Relaxed point defects in BaNiO2 (Cmcm)

Each is one defect in a periodic cell, named by the atoms that it adds and removes. Nearby atoms may have rearranged, and its site needn't be the most stable one. Unless it was free, the lattice is the bulk crystal's, which may come from another functional.

One interstitial Al atom (AlBa16Ni16O32, net moment 3 μB), relaxed in r2SCAN with the lattice free:
65
Lattice="-5.812 -9.318 -0.2102 -5.718 9.2536 0.0117 5.6195 -0.0877 -9.628" pbc="T T T"
Ni -3.053 -4.687 -9.781
Ni 2.662 -4.519 -9.596
O -1.844 -3.93 -8.579
Ba 2.631 -1.574 -8.584
O -4.728 0.62 -8.63
O -1.461 0.692 -8.492
O 1.052 0.708 -8.527
O 4.306 0.669 -8.462
Ba -0.197 -6.11 -8.408
Ba -3.05 -1.519 -8.359
Ba -0.219 3.182 -8.426
O 1.471 5.358 -8.387
O 1.367 -3.931 -8.278
O -1.685 5.449 -8.2
Ni -3.076 -4.696 -7.383
Ni -5.965 -0.112 -7.445
Ni -0.198 -0.079 -7.338
Ni -3.017 4.563 -7.176
O -1.721 -5.539 -6.456
Ba 2.666 1.312 -6.353
O -4.688 -0.823 -6.277
O -4.329 -5.524 -6.248
O -7.18 -0.822 -6.209
O -1.447 -0.836 -6.157
O 1.051 -0.841 -6.182
Ba -0.189 6.034 -6.14
Ba -0.168 -3.298 -6.005
Ba -3.042 1.323 -6.013
O -1.731 3.786 -6.032
O -4.21 3.835 -5.898
Ni -5.893 -0.126 -5.038
Ni -2.847 -5.244 -4.935
Ni -0.17 -0.159 -4.939
Ni -2.887 4.577 -4.779
O -4.614 0.619 -3.867
Ba -0.156 2.999 -3.915
O -1.661 -4.023 -3.764
O 1.096 0.549 -3.801
O -7.127 0.597 -3.836
Ni -2.533 -7.241 -3.723
O -1.383 0.606 -3.696
O -1.561 5.315 -3.637
Ba -2.931 7.821 -3.568
Ba -5.504 3.163 -3.505
O -4.058 5.359 -3.548
Ba -2.951 -1.466 -3.421
O -3.677 -5.901 -3.116
Ni -5.845 0.042 -2.573
Ni -0.08 -0.033 -2.487
Al -2.602 -4.682 -2.425
Ni -2.784 4.667 -2.362
O -3.465 -3.385 -1.646
O -10.33 -0.689 -1.451
O -7.37 -5.321 -1.308
O -7.079 -0.597 -1.305
O -4.588 -0.527 -1.333
O -1.301 -0.691 -1.211
O -4.063 3.972 -1.165
Ba -5.919 -3.066 -1.11
O -7.301 3.881 -1.144
Ba -2.822 1.522 -1.048
Ba -5.671 6.143 -1.011
Ba -8.707 1.468 -0.911
Ni -5.824 0.134 -0.12
Ni -0.049 0.062 -0.039
